Relaxed point defects in PCuN2 (I-42d)

Each is one defect in a periodic cell, named by the atoms that it adds and removes. Nearby atoms may have rearranged, and its site needn't be the most stable one. Unless it was free, the lattice is the bulk crystal's, which may come from another functional.

One interstitial N atom (Cu24N49P24, charge -3), loosely relaxed in r2SCAN:
97
Lattice="4.4607 -4.4607 7.6917 -4.4607 4.4607 7.6917 -4.4607 -8.9215 0" pbc="T T T"
P -4.429 -8.904 0.059
N -3.668 -7.708 0.915
N -1.315 -3.316 0.966
N -0.625 -0.946 1.11
P -0.167 -2.402 1.835
P -4.458 -6.675 1.903
Cu -2.383 -4.533 2.031
N -5.559 -7.408 2.876
N -3.363 -5.944 2.905
N 1.133 -1.525 2.855
N -0.928 -2.87 3.275
P -6.669 -6.69 3.848
P -2.22 -6.696 3.828
Cu 0.013 -4.536 3.786
Cu -0.005 -0.082 3.812
Cu -4.448 -4.429 3.872
P -2.203 -2.23 3.931
N -1.493 -10.049 4.797
N -2.971 -7.813 4.774
N -5.946 -5.56 4.805
N -1.512 -5.591 4.824
N 1.53 -3.344 4.819
N -2.955 1.165 4.813
N -2.99 -3.336 4.88
N -1.556 -1.043 4.861
P -2.246 -8.935 5.724
Cu 0.017 -6.7 5.734
Cu -4.457 -6.702 5.767
P -6.675 -4.463 5.794
P -2.239 -4.469 5.784
P 2.254 -4.447 5.766
Cu -0.01 -2.219 5.774
Cu -4.464 -2.129 5.825
P -2.29 0.039 5.83
N -3.347 -9.658 6.708
N -1.146 -8.196 6.681
N -3.34 -5.226 6.736
N 1.1 -5.175 6.712
N -5.548 -3.74 6.738
N -1.122 -3.73 6.741
N 3.374 -3.732 6.734
N -1.088 0.761 6.721
N -7.785 -5.179 6.762
N -3.361 -0.664 6.791
Cu 2.068 -6.58 7.593
Cu -2.291 -2.169 7.637
P -4.462 -8.917 7.668
P -0.035 -8.909 7.659
Cu -6.642 -6.656 7.715
Cu -2.221 -6.706 7.669
P -4.443 -4.481 7.703
P -0.01 -4.455 7.701
Cu 2.232 -2.246 7.664
Cu -6.675 -2.143 7.691
P -4.637 0.205 7.808
N -5.108 -1.244 8.541
N -0.757 -10.05 8.619
N -3.719 -7.818 8.645
N 0.526 -7.799 8.633
N -0.7 -1.128 8.634
N -5.176 -5.59 8.656
N -0.743 -5.548 8.683
N -3.677 -3.425 8.691
N 0.749 -3.346 8.651
N -3.483 1.124 8.674
Cu -2.231 -8.929 9.607
P -4.472 -6.717 9.613
P -0.032 -6.711 9.631
Cu -2.207 -4.482 9.63
Cu 2.212 -4.517 9.606
P -4.448 -2.24 9.558
P 0.021 -2.226 9.61
Cu -2.167 -0.039 9.599
Cu -6.729 -4.498 9.68
N -3.337 -1.507 10.544
N -5.542 -7.449 10.602
N -1.151 -7.45 10.586
N -3.357 -5.99 10.566
N 1.125 -6.022 10.587
N -5.572 -2.967 10.555
N -1.086 -2.954 10.578
N 1.14 -1.495 10.564
P -2.269 -6.73 11.535
Cu -4.485 -4.484 11.512
Cu 0.041 -4.492 11.499
P -2.23 -2.224 11.51
Cu 0.009 -0.032 11.539
P -2.254 2.229 11.499
N -2.987 -3.356 12.418
N -2.981 -7.835 12.517
N -1.549 -5.624 12.45
N -1.508 -1.112 12.481
P -2.205 -4.443 13.391
Cu -4.453 -6.675 13.487
Cu 0.013 -2.138 13.526
N -0.947 -3.795 14.056
N -3.337 -5.136 14.398

One interstitial N atom (Cu24N49P24, charge -2, atomic moments summing to 0.9 μB), loosely relaxed in r2SCAN:
97
Lattice="4.4607 -4.4607 7.6917 -4.4607 4.4607 7.6917 -4.4607 -8.9215 0" pbc="T T T"
P -4.437 -8.894 0.028
N -3.68 -7.733 0.925
N -1.3 -3.329 0.98
N -0.68 -0.994 1.024
P -0.132 -2.387 1.841
P -4.458 -6.678 1.903
Cu -2.278 -4.551 2.044
N 1.099 -1.517 2.85
N -5.557 -7.408 2.881
N -3.355 -5.948 2.899
N -0.964 -2.916 3.235
P -2.23 -6.709 3.844
Cu 0.034 -4.541 3.819
P 2.192 -2.221 3.803
Cu -0.027 -0.073 3.815
P -6.676 -6.691 3.851
Cu -4.46 -4.444 3.865
P -2.217 -2.24 3.929
N -1.51 -10.042 4.79
N -2.987 -7.815 4.785
N -5.948 -5.564 4.806
N -1.517 -5.592 4.819
N 1.511 -3.336 4.812
N -2.959 1.15 4.811
N -3.001 -3.347 4.872
N -1.559 -1.069 4.866
P -2.252 -8.934 5.734
Cu 0.009 -6.692 5.735
Cu -4.465 -6.698 5.782
P -6.675 -4.456 5.781
P -2.242 -4.472 5.784
P 2.247 -4.435 5.753
Cu -0.014 -2.214 5.781
Cu -4.47 -2.145 5.824
P -2.293 0.027 5.829
N -3.35 -9.657 6.718
N -1.141 -8.197 6.685
N -7.787 -5.172 6.746
N -3.343 -5.22 6.743
N 1.116 -5.181 6.718
N -5.553 -3.734 6.735
N -1.118 -3.738 6.736
N 3.369 -3.716 6.719
N -1.101 0.748 6.725
N -3.386 -0.673 6.787
Cu 2.183 -6.582 7.587
Cu -2.285 -2.174 7.648
P -0.027 -8.908 7.662
Cu -2.224 -6.706 7.677
Cu -6.637 -6.645 7.694
P -4.449 -4.475 7.704
P -0.004 -4.457 7.7
Cu -6.67 -2.173 7.673
Cu 2.231 -2.238 7.674
P -0.007 0.002 7.677
P -4.6 0.185 7.803
N -0.747 -10.044 8.625
N -3.728 -7.815 8.649
N 0.573 -7.799 8.629
N -5.152 -1.211 8.601
N -0.71 -1.131 8.64
N -5.183 -5.579 8.661
N -0.734 -5.556 8.674
N -3.688 -3.403 8.682
N 0.751 -3.348 8.652
N -3.47 1.127 8.668
Cu -2.233 -8.927 9.609
P -4.474 -6.708 9.615
P -0.021 -6.711 9.623
Cu -2.207 -4.478 9.62
Cu 2.237 -4.487 9.632
P -4.455 -2.25 9.581
P 0.018 -2.23 9.611
Cu -2.168 -0.044 9.617
Cu -6.735 -4.499 9.662
N -5.558 -7.432 10.599
N -1.139 -7.442 10.581
N -3.352 -5.982 10.565
N 1.137 -6.019 10.576
N -5.579 -2.976 10.568
N -1.091 -2.959 10.578
N -3.34 -1.512 10.551
N 1.136 -1.498 10.566
P -2.256 -6.717 11.531
Cu -4.479 -4.489 11.521
Cu 0.041 -4.495 11.498
P -2.229 -2.226 11.514
Cu 0.006 -0.019 11.533
N -2.989 -3.35 12.432
N -2.974 -7.822 12.508
N -1.531 -5.605 12.453
N -1.508 -1.107 12.483
P -2.212 -4.441 13.394
Cu -4.453 -6.66 13.469
Cu 0.033 -2.138 13.482
N -0.988 -3.742 14.108
N -3.33 -5.143 14.403

One interstitial Cu atom (Cu25N48P24, charge +1), loosely relaxed in r2SCAN:
97
Lattice="4.4607 -4.4607 7.6917 -4.4607 4.4607 7.6917 -4.4607 -8.9215 0" pbc="T T T"
N -3.684 -7.772 0.953
N -0.601 -1.077 0.997
P -4.453 -6.696 1.924
P 0.077 -2.246 1.91
Cu -1.933 -4.694 2.327
N -1.093 -2.953 2.844
N -5.564 -7.427 2.894
N -3.346 -5.982 2.909
N 1.164 -1.507 2.872
Cu -4.435 -8.943 3.831
Cu -4.473 -4.455 3.828
P -2.23 -2.227 3.811
P -6.682 -6.684 3.858
P -2.229 -6.735 3.866
Cu 0.049 -4.46 3.873
N -1.479 -10.046 4.805
N -2.978 -7.838 4.808
N -5.938 -5.568 4.802
N -1.506 -5.589 4.811
N -2.963 -3.349 4.758
N 1.513 -3.325 4.784
N -1.482 -1.114 4.754
N -2.948 1.112 4.817
P -2.253 -4.456 5.747
P 2.234 -4.426 5.749
Cu -4.448 -2.244 5.73
Cu -0.009 -2.226 5.73
P -2.194 -0.015 5.748
P -2.248 -8.956 5.759
Cu -4.457 -6.699 5.781
Cu -0.02 -6.71 5.761
P -6.664 -4.451 5.758
N 1.01 -5.112 6.65
N -3.352 -9.691 6.727
N -1.146 -8.212 6.714
N -7.777 -5.184 6.717
N -3.354 -5.198 6.706
N -5.557 -3.717 6.727
N -1.172 -3.68 6.708
N 3.358 -3.715 6.742
N -3.269 -0.796 6.712
N -5.469 0.635 6.678
N -1.09 0.718 6.712
P -0.068 -8.951 7.683
Cu -6.663 -6.707 7.658
Cu -2.234 -6.687 7.656
P -4.453 -4.471 7.686
P -8.853 -4.427 7.681
P -0.077 -4.403 7.677
Cu -6.662 -2.219 7.689
Cu -2.216 -2.238 7.72
Cu 2.22 -2.25 7.711
P -4.361 -0.074 7.68
P 0.01 -0.01 7.69
Cu 2.2 -5.764 7.922
Cu 2.328 -7.908 8.143
N -3.707 -7.811 8.637
N -5.192 -5.591 8.634
N -0.777 -5.54 8.642
N 0.69 -3.312 8.641
N -5.126 -1.17 8.649
N -3.669 1.083 8.638
N -0.757 -10.07 8.656
N 0.578 -7.825 8.67
N -3.698 -3.387 8.669
N -0.739 -1.095 8.674
Cu -2.236 -8.933 9.627
P -4.45 -6.7 9.595
P -0.067 -6.674 9.606
Cu -6.668 -4.463 9.606
Cu -2.224 -4.454 9.643
P -4.423 -2.284 9.638
P -0.013 -2.207 9.635
Cu -2.217 -0.02 9.638
Cu 2.104 -4.322 9.785
N 1.107 -5.969 10.532
N -5.55 -7.44 10.566
N -1.148 -7.419 10.575
N -3.358 -5.958 10.574
N -5.565 -2.999 10.589
N -1.104 -2.961 10.608
N -3.336 -1.521 10.608
N 1.121 -1.493 10.589
P -6.649 -6.691 11.521
P -2.256 -6.697 11.533
Cu -4.437 -4.47 11.549
Cu 0.009 -4.47 11.534
P -2.217 -2.236 11.572
Cu 0.004 -0.008 11.558
N -2.967 -7.807 12.504
N -1.496 -5.595 12.48
N -2.948 -3.343 12.543
N -1.492 -1.113 12.531
P -2.223 -4.498 13.443
Cu -4.453 -6.696 13.461
Cu 0.015 -2.23 13.487
N -3.351 -5.203 14.435

One interstitial P atom (Cu24N48P25, charge +3), loosely relaxed in r2SCAN:
97
Lattice="4.4607 -4.4607 7.6917 -4.4607 4.4607 7.6917 -4.4607 -8.9215 0" pbc="T T T"
N -3.699 -7.753 0.907
N -0.628 -1.056 1.025
P -4.471 -6.715 1.918
P 0.077 -2.236 1.926
Cu -1.828 -4.642 2.226
N -3.332 -5.944 2.836
N -5.562 -7.446 2.889
N -1.042 -2.945 2.925
N 1.173 -1.487 2.86
P -2.238 -6.73 3.819
Cu -4.492 -4.497 3.833
Cu 0.065 -4.493 3.825
P -2.221 -2.234 3.84
Cu 0.009 -0.026 3.817
P -2.231 2.211 3.847
N -1.492 -10.059 4.805
N -3.002 -7.83 4.757
N -5.964 -5.576 4.789
N -1.511 -5.595 4.771
N -2.971 -3.362 4.756
N 1.492 -3.339 4.77
N -1.474 -1.114 4.762
N -2.959 1.093 4.802
P -2.314 -8.957 5.712
Cu -0.04 -6.692 5.737
P -2.255 -4.474 5.734
P 2.218 -4.441 5.723
Cu -4.435 -2.255 5.744
P -2.186 -0.012 5.744
Cu -4.464 -6.701 5.761
P -6.678 -4.479 5.772
Cu -0.014 -2.237 5.758
N 1.03 -5.159 6.65
N -5.4 0.639 6.644
N -3.375 -9.687 6.714
N -1.201 -8.198 6.657
N -7.792 -5.21 6.728
N -3.361 -5.214 6.687
N 3.325 -3.751 6.741
N -5.561 -3.733 6.717
N -1.151 -3.723 6.692
N -3.246 -0.807 6.713
N -1.095 0.732 6.714
N 1.306 -9.247 7.095
Cu 2.156 -2.298 7.641
P -0.299 -8.967 7.714
Cu -2.287 -6.653 7.678
Cu 2.332 -6.051 7.685
P -4.456 -4.491 7.675
P -8.872 -4.438 7.674
P -0.063 -4.436 7.674
Cu -6.671 -2.275 7.67
Cu -2.195 -2.27 7.703
P -4.329 -0.075 7.667
P -0.007 -0.012 7.692
Cu -2.207 2.204 7.672
P 1.946 -8.021 8.201
N -0.86 -10.144 8.626
N -3.711 -7.816 8.642
N -5.198 -5.598 8.633
N -0.788 -5.566 8.637
N 0.704 -3.362 8.645
N -5.106 -1.198 8.605
N -3.702 1.089 8.645
N 0.361 -7.879 8.747
N -3.691 -3.41 8.654
N -0.736 -1.119 8.665
P -4.462 -6.702 9.595
Cu -6.671 -4.458 9.59
Cu -2.235 -4.472 9.646
Cu 2.195 -4.418 9.64
P -4.413 -2.307 9.611
P -0.01 -2.239 9.616
Cu -2.212 -0.021 9.623
Cu -2.294 -8.938 9.659
P -0.147 -6.625 9.701
N 1.119 -6.001 10.522
N -5.559 -7.453 10.563
N -1.198 -7.427 10.633
N -3.386 -5.948 10.591
N -5.565 -3.007 10.564
N -1.104 -2.992 10.593
N -3.337 -1.531 10.581
N 1.114 -1.523 10.578
P -6.667 -6.708 11.502
Cu 0.027 -4.501 11.509
P -2.21 -2.237 11.534
Cu 0.017 -0.032 11.535
P -2.315 -6.695 11.568
Cu -4.446 -4.462 11.647
N -1.53 -5.621 12.527
N -2.939 -3.337 12.531
N -1.493 -1.118 12.501
N -3.008 -7.801 12.558
Cu -4.565 -6.816 13.304
P -2.138 -4.433 13.414
Cu 0.007 -2.227 13.491

One interstitial P atom (Cu24N48P25, charge +2, atomic moments summing to 0.8 μB), loosely relaxed in r2SCAN:
97
Lattice="4.4607 -4.4607 7.6917 -4.4607 4.4607 7.6917 -4.4607 -8.9215 0" pbc="T T T"
N -3.696 -7.751 0.913
N -0.628 -1.042 1.019
P -4.474 -6.715 1.919
P 0.065 -2.232 1.919
Cu -1.847 -4.684 2.209
N 1.174 -1.485 2.849
N -5.567 -7.447 2.891
N -3.341 -5.958 2.853
N -1.038 -2.936 2.925
P -2.234 -6.73 3.82
Cu -4.487 -4.486 3.836
Cu 0.057 -4.501 3.827
P -2.218 -2.236 3.827
Cu 0.01 -0.029 3.816
P -2.231 2.211 3.85
N -1.495 -10.055 4.801
N -3 -7.832 4.758
N -5.966 -5.573 4.792
N -1.509 -5.6 4.779
N -2.966 -3.36 4.754
N 1.496 -3.331 4.765
N -1.48 -1.111 4.756
N -2.96 1.095 4.806
P -2.314 -8.957 5.715
Cu -0.031 -6.691 5.744
P -2.251 -4.472 5.731
P 2.221 -4.428 5.729
Cu -4.438 -2.25 5.735
Cu -0.016 -2.239 5.744
P -2.189 -0.014 5.743
Cu -4.464 -6.701 5.76
P -6.678 -4.473 5.775
N 1.036 -5.132 6.646
N -5.39 0.616 6.635
N -3.382 -9.688 6.71
N -1.209 -8.204 6.664
N -7.793 -5.2 6.729
N -3.361 -5.211 6.682
N -5.56 -3.729 6.72
N -1.152 -3.718 6.692
N 3.334 -3.732 6.733
N -3.237 -0.81 6.718
N -1.096 0.731 6.713
N 1.285 -9.263 7.072
Cu 2.152 -2.295 7.649
P -0.293 -8.968 7.717
Cu -2.287 -6.656 7.667
Cu 2.338 -6.086 7.663
P -4.452 -4.49 7.674
P -8.877 -4.429 7.676
P -0.058 -4.434 7.671
Cu -6.67 -2.252 7.683
Cu -2.194 -2.272 7.702
P -4.334 -0.085 7.671
P -0.009 -0.012 7.691
Cu -2.215 2.206 7.67
P 1.953 -8.024 8.216
N -0.864 -10.152 8.624
N -3.713 -7.817 8.641
N -5.197 -5.6 8.626
N -0.787 -5.562 8.63
N 0.703 -3.357 8.647
N -5.075 -1.223 8.603
N -3.705 1.089 8.643
N -3.679 -3.427 8.662
N -0.737 -1.117 8.669
N 0.337 -7.899 8.764
P -4.463 -6.7 9.592
Cu -6.668 -4.454 9.585
Cu 2.196 -4.43 9.629
P -4.403 -2.315 9.613
P -0.009 -2.238 9.62
Cu -2.218 -0.017 9.626
Cu -2.291 -8.937 9.663
P -0.15 -6.636 9.688
Cu -2.221 -4.477 9.653
N 1.11 -6.005 10.521
N -5.559 -7.449 10.56
N -1.208 -7.418 10.633
N -3.391 -5.946 10.59
N -5.559 -3.012 10.568
N -1.097 -2.988 10.602
N -3.327 -1.538 10.583
N 1.114 -1.521 10.581
P -6.67 -6.701 11.497
Cu 0.028 -4.505 11.509
P -2.205 -2.234 11.544
Cu 0.017 -0.027 11.536
P -2.318 -6.688 11.57
Cu -4.442 -4.46 11.648
N -1.539 -5.615 12.528
N -2.935 -3.332 12.535
N -1.491 -1.108 12.504
N -3.008 -7.8 12.556
Cu -4.556 -6.799 13.309
P -2.153 -4.434 13.43
Cu 0.004 -2.225 13.506

N in place of one Cu atom (Cu23N49P24, charge -2), loosely relaxed in r2SCAN:
96
Lattice="4.4607 -4.4607 7.6917 -4.4607 4.4607 7.6917 -4.4607 -8.9215 0" pbc="T T T"
P -4.439 -8.906 0.041
N -3.67 -7.816 0.952
N -0.718 -1.106 0.988
Cu -2.151 -4.433 1.956
P 0.027 -2.197 1.962
P -4.361 -6.854 2.165
N -1.531 1.487 2.688
N -3.149 -5.909 2.864
N -1.104 -2.937 2.898
N 1.171 -1.526 2.878
N -4.681 -7.837 3.441
Cu 0.041 -4.41 3.837
P -2.103 -6.676 3.881
Cu -4.448 -4.596 3.859
P -2.233 -2.231 3.868
N -6.058 -5.591 4.748
N -1.452 -10.061 4.821
N -1.373 -5.535 4.822
N -2.968 -3.389 4.789
N 1.517 -3.337 4.825
N -1.559 -1.14 4.832
N -3.058 1.115 4.835
N -2.721 -7.74 4.898
Cu -4.545 -6.981 5.389
Cu -0.022 -2.194 5.72
P -2.25 -0.004 5.738
P -2.166 -8.927 5.785
P -6.705 -4.483 5.757
P -2.21 -4.48 5.758
P 2.228 -4.451 5.798
Cu -4.443 -2.248 5.779
Cu 0.018 -6.735 5.864
N -3.341 -9.66 6.698
N -7.815 -5.198 6.734
N -3.319 -5.23 6.7
N -5.554 -3.775 6.696
N -1.126 -3.723 6.734
N -3.359 -0.722 6.732
N -1.13 0.735 6.695
N -1.06 -8.274 6.819
N 1.109 -5.181 6.752
N 3.345 -3.732 6.765
P -0.008 -0.002 7.642
Cu -2.207 -6.716 7.671
Cu 2.237 -6.682 7.731
P -4.43 -4.505 7.651
P -0.021 -4.453 7.697
Cu -6.651 -2.273 7.7
Cu -2.252 -2.231 7.655
P -4.456 0.005 7.705
Cu -2.225 2.219 7.694
Cu -2.173 -11.095 7.753
P 0.045 -9.005 7.795
N -3.723 -7.834 8.63
N -5.167 -5.602 8.63
N -3.709 -3.37 8.62
N 0.672 -3.309 8.631
N -5.16 -1.134 8.647
N -0.782 -1.1 8.604
N 0.764 -7.817 8.688
N -0.733 -5.591 8.662
N -3.733 1.126 8.661
N -0.641 -10.098 8.787
Cu -2.203 -8.988 9.562
P -4.448 -6.72 9.595
P -0.004 -6.719 9.627
Cu 2.102 -4.568 9.569
Cu -6.673 -4.49 9.623
Cu -2.239 -4.488 9.611
P -4.427 -2.253 9.594
P -0.081 -2.212 9.583
Cu -2.238 0.019 9.613
N -1.121 -7.453 10.586
N -5.554 -7.437 10.576
N -3.333 -5.986 10.562
N 1.088 -5.985 10.602
N -5.496 -2.992 10.58
N -1.166 -2.972 10.562
N -3.335 -1.498 10.573
N 0.947 -1.432 10.589
P -6.678 -6.683 11.538
P -2.227 -6.709 11.541
Cu -4.431 -4.495 11.521
Cu -0.028 -4.47 11.522
P 2.041 -2.218 11.514
P -2.252 -2.239 11.557
Cu -0.056 0.04 11.566
N -2.973 -7.798 12.516
N -1.501 -5.583 12.502
N -2.971 -3.36 12.525
N -1.521 -1.125 12.527
Cu -4.457 -6.702 13.494
P -2.235 -4.482 13.487
Cu -0.039 -2.214 13.504
N -1.125 -3.736 14.442
N -3.311 -5.233 14.465

N in place of one Cu atom (Cu23N49P24, charge -4), loosely relaxed in r2SCAN:
96
Lattice="4.4607 -4.4607 7.6917 -4.4607 4.4607 7.6917 -4.4607 -8.9215 0" pbc="T T T"
N -3.904 -7.606 0.534
N -0.713 -1.091 0.969
P -0.024 -2.234 1.944
Cu -2.231 -4.485 1.976
P -4.247 -6.929 2.054
N -3.182 -7.963 2.73
N -5.662 -7.414 2.838
N -1.176 -2.957 2.865
N 1.081 -1.678 2.913
N -3.418 -5.734 2.99
P -2.413 -6.904 3.727
Cu -0.085 -4.518 3.927
Cu -4.519 -4.388 3.874
P 2.171 -2.268 3.871
P -2.24 -2.221 3.874
N -1.574 -10.051 4.828
N -5.987 -5.581 4.794
N -1.531 -5.567 4.811
N 1.445 -3.417 4.801
N -1.509 -1.122 4.816
N -2.965 1.115 4.824
N -2.979 -3.303 4.863
N -2.929 -7.673 5.127
Cu -4.527 -6.676 5.738
Cu -0.113 -6.709 5.742
P -2.228 -4.487 5.746
P 2.156 -4.537 5.75
P -2.267 -8.902 5.827
P -6.706 -4.483 5.759
Cu -4.491 -2.234 5.787
Cu -0.025 -2.223 5.76
P -2.221 -0.017 5.751
N 1.061 -5.251 6.74
N -7.848 -5.227 6.667
N -5.595 -3.758 6.735
N 3.249 -3.811 6.659
N -3.36 -0.732 6.731
N -3.364 -9.703 6.773
N -1.09 -8.242 6.778
N -3.351 -5.172 6.753
N -1.134 -3.724 6.759
N -1.132 0.706 6.753
Cu -2.137 -11.161 7.733
Cu -2.219 -6.705 7.687
Cu 2.238 -6.693 7.741
P -4.459 -4.456 7.7
P -0.024 -4.47 7.697
Cu -2.247 -2.23 7.684
P -4.478 -0.013 7.698
P -0.011 -0.033 7.701
Cu -2.261 2.232 7.681
P -0.019 -8.982 7.77
Cu -6.647 -2.248 7.806
N -5.167 -5.632 8.635
N -3.762 1.111 8.64
N -0.724 -10.044 8.73
N -3.732 -7.843 8.674
N 0.731 -7.784 8.656
N -0.749 -5.57 8.684
N 0.723 -3.357 8.651
N -3.735 -3.341 8.666
N -5.186 -1.126 8.677
N -0.748 -1.139 8.664
Cu -6.557 -4.7 9.51
Cu -2.187 -8.983 9.573
P -4.463 -6.736 9.638
P -0.001 -6.698 9.625
Cu -2.257 -4.463 9.601
P -0.004 -2.252 9.62
Cu -2.221 0.039 9.588
Cu 2.257 -4.463 9.651
P -4.443 -2.218 9.685
N -3.232 -1.46 10.513
N -5.57 -7.453 10.615
N -1.136 -7.402 10.589
N -3.36 -5.97 10.589
N 1.09 -5.949 10.602
N -1.111 -3.01 10.579
N 1.05 -1.495 10.615
N -5.346 -2.837 10.801
Cu -4.542 -4.515 11.516
P -2.231 -2.257 11.524
P 2.243 -2.257 11.496
Cu -0.009 -0.008 11.545
P -2.24 -6.689 11.558
Cu 0.011 -4.463 11.568
N -2.976 -7.796 12.52
N -1.519 -5.569 12.513
N -2.969 -3.352 12.497
N -1.516 -1.165 12.502
Cu -4.516 -6.662 13.445
P -2.268 -4.457 13.48
Cu -0.012 -2.276 13.453
N -3.343 -5.184 14.443
N -1.133 -3.738 14.432
P -0.038 0.018 15.312

N in place of one Cu atom (Cu23N49P24, charge -1, atomic moments summing to 0.8 μB), loosely relaxed in r2SCAN:
96
Lattice="4.4607 -4.4607 7.6917 -4.4607 4.4607 7.6917 -4.4607 -8.9215 0" pbc="T T T"
P -4.446 -8.921 0.034
N -3.676 -7.831 0.961
N -0.729 -1.106 0.995
Cu -2.172 -4.454 1.957
P 0.022 -2.207 1.965
P -4.37 -6.831 2.104
N -5.923 -7.375 2.737
N -3.211 -5.92 2.893
N -1.109 -2.947 2.899
N 1.161 -1.524 2.882
N -4.694 -7.889 3.437
Cu -4.465 -4.533 3.838
Cu 0.04 -4.416 3.84
P -2.113 -6.679 3.881
P -2.233 -2.234 3.868
N -1.459 -10.055 4.819
N -6.03 -5.611 4.78
N -1.391 -5.534 4.817
N -2.972 -3.386 4.794
N 1.515 -3.338 4.829
N -1.558 -1.144 4.835
N -3.052 1.101 4.825
N -2.758 -7.738 4.902
Cu -4.528 -6.95 5.298
Cu -0.021 -2.201 5.721
P -2.251 -0.018 5.749
P -2.173 -8.931 5.788
Cu 0.017 -6.727 5.847
P -6.7 -4.478 5.779
P -2.214 -4.476 5.765
P 2.231 -4.454 5.795
Cu -4.444 -2.249 5.781
N -3.346 -9.658 6.697
N -7.81 -5.208 6.742
N -3.326 -5.235 6.702
N -5.554 -3.772 6.711
N -1.123 -3.724 6.738
N -3.358 -0.727 6.741
N -1.122 0.741 6.683
N -1.065 -8.261 6.805
N 1.115 -5.184 6.755
N 3.35 -3.735 6.763
P -0.009 -0.002 7.645
Cu -2.184 -11.097 7.739
Cu -2.205 -6.71 7.678
Cu 2.24 -6.692 7.723
P -4.429 -4.504 7.666
P -0.016 -4.455 7.696
Cu -6.657 -2.271 7.698
Cu -2.254 -2.239 7.664
P -4.461 0.003 7.707
Cu -2.222 2.206 7.708
P 0.046 -8.993 7.77
N -3.726 -7.833 8.63
N -5.168 -5.605 8.635
N -3.711 -3.371 8.632
N 0.694 -3.317 8.645
N -0.777 -1.104 8.603
N -0.646 -10.096 8.75
N 0.766 -7.82 8.681
N -0.727 -5.589 8.661
N -5.173 -1.132 8.653
N -3.736 1.125 8.661
Cu -2.196 -8.97 9.549
P -4.45 -6.722 9.603
P 0.006 -6.715 9.622
Cu -6.661 -4.5 9.641
Cu -2.233 -4.49 9.617
Cu 2.149 -4.507 9.579
P -4.432 -2.25 9.6
P -0.079 -2.213 9.583
Cu -2.239 0.016 9.614
N -1.113 -7.451 10.581
N -5.558 -7.441 10.58
N -3.332 -5.989 10.566
N 1.103 -5.974 10.59
N -5.515 -2.987 10.578
N -1.156 -2.97 10.566
N -3.338 -1.5 10.576
N 0.967 -1.432 10.582
P -6.683 -6.686 11.539
P -2.223 -6.713 11.54
Cu -4.433 -4.496 11.53
Cu -0.035 -4.483 11.515
P 2.019 -2.198 11.548
P -2.25 -2.238 11.556
Cu -0.052 0.041 11.574
N -2.96 -7.816 12.511
N -1.496 -5.59 12.503
N -2.969 -3.363 12.52
N -1.515 -1.127 12.526
Cu -4.456 -6.707 13.489
P -2.231 -4.482 13.48
Cu -0.032 -2.219 13.498
N -1.122 -3.737 14.437
N -3.311 -5.235 14.453

N in place of one Cu atom (Cu23N49P24, charge -3, atomic moments summing to 0.8 μB), loosely relaxed in r2SCAN:
96
Lattice="4.4607 -4.4607 7.6917 -4.4607 4.4607 7.6917 -4.4607 -8.9215 0" pbc="T T T"
N -3.727 -7.737 0.719
N -0.707 -1.106 0.959
Cu -2.208 -4.462 1.941
P -0.003 -2.247 1.925
P -4.297 -6.905 2.116
N -5.718 -7.396 2.823
N 1.136 -1.67 2.843
N -3.366 -5.735 2.941
N -1.142 -2.963 2.864
N -3.37 -8.024 3
P -2.42 -6.86 3.799
Cu -0.065 -4.504 3.895
Cu -4.502 -4.403 3.868
P 2.185 -2.252 3.857
P -2.226 -2.229 3.857
N -1.577 -10.019 4.811
N -5.988 -5.579 4.783
N -1.504 -5.589 4.785
N 1.469 -3.383 4.816
N -2.96 -3.333 4.83
N -1.513 -1.123 4.801
N -2.988 1.116 4.818
N -2.89 -7.619 5.22
P -2.215 -4.5 5.735
Cu -4.478 -2.249 5.749
Cu -0.033 -2.216 5.749
P -2.229 -0.02 5.735
Cu -4.556 -6.671 5.753
Cu -0.098 -6.725 5.785
P -6.699 -4.475 5.752
P 2.19 -4.493 5.775
P -2.266 -8.913 5.855
N -7.824 -5.23 6.677
N -3.343 -5.185 6.742
N -5.583 -3.754 6.724
N 3.311 -3.769 6.7
N -1.122 -3.738 6.737
N -3.365 -0.743 6.704
N -1.136 0.702 6.733
N -3.368 -9.713 6.789
N -1.08 -8.288 6.813
N 1.093 -5.219 6.752
Cu -2.21 -6.718 7.699
Cu 2.236 -6.697 7.726
P -4.446 -4.46 7.681
P -0.017 -4.464 7.7
Cu -6.632 -2.213 7.711
Cu -2.243 -2.238 7.668
P -4.471 -0.017 7.673
P -0.026 -0.028 7.699
Cu -2.225 2.218 7.675
Cu -2.167 -11.165 7.774
P 0.014 -9.017 7.777
N -3.732 -3.336 8.648
N -3.75 1.102 8.615
N -0.677 -10.114 8.724
N -3.753 -7.821 8.657
N 0.742 -7.809 8.658
N -5.198 -5.577 8.66
N -0.737 -5.58 8.67
N 0.703 -3.345 8.664
N -5.183 -1.122 8.654
N -0.774 -1.127 8.664
Cu -2.182 -9.006 9.57
P -4.472 -6.71 9.628
P 0.004 -6.711 9.614
Cu -6.655 -4.518 9.568
Cu -2.251 -4.471 9.598
Cu 2.254 -4.477 9.647
P -4.465 -2.229 9.645
P -0.033 -2.236 9.625
Cu -2.242 0.022 9.599
N -5.559 -7.439 10.615
N -1.138 -7.419 10.568
N -3.359 -5.958 10.578
N 1.101 -5.964 10.587
N -1.146 -2.987 10.58
N -5.493 -2.942 10.63
N -3.311 -1.478 10.553
N 1.023 -1.478 10.62
P -2.24 -6.691 11.535
Cu 0.001 -4.462 11.537
P -2.255 -2.243 11.541
P 2.204 -2.246 11.503
Cu -0.025 0.009 11.549
Cu -4.511 -4.475 11.566
N -2.969 -7.794 12.509
N -1.514 -5.568 12.487
N -2.987 -3.351 12.509
N -1.527 -1.143 12.511
Cu -4.521 -6.666 13.433
Cu -0.025 -2.257 13.449
P -2.259 -4.47 13.468
N -3.328 -5.223 14.434
N -1.132 -3.741 14.415
P -4.456 -8.92 15.34
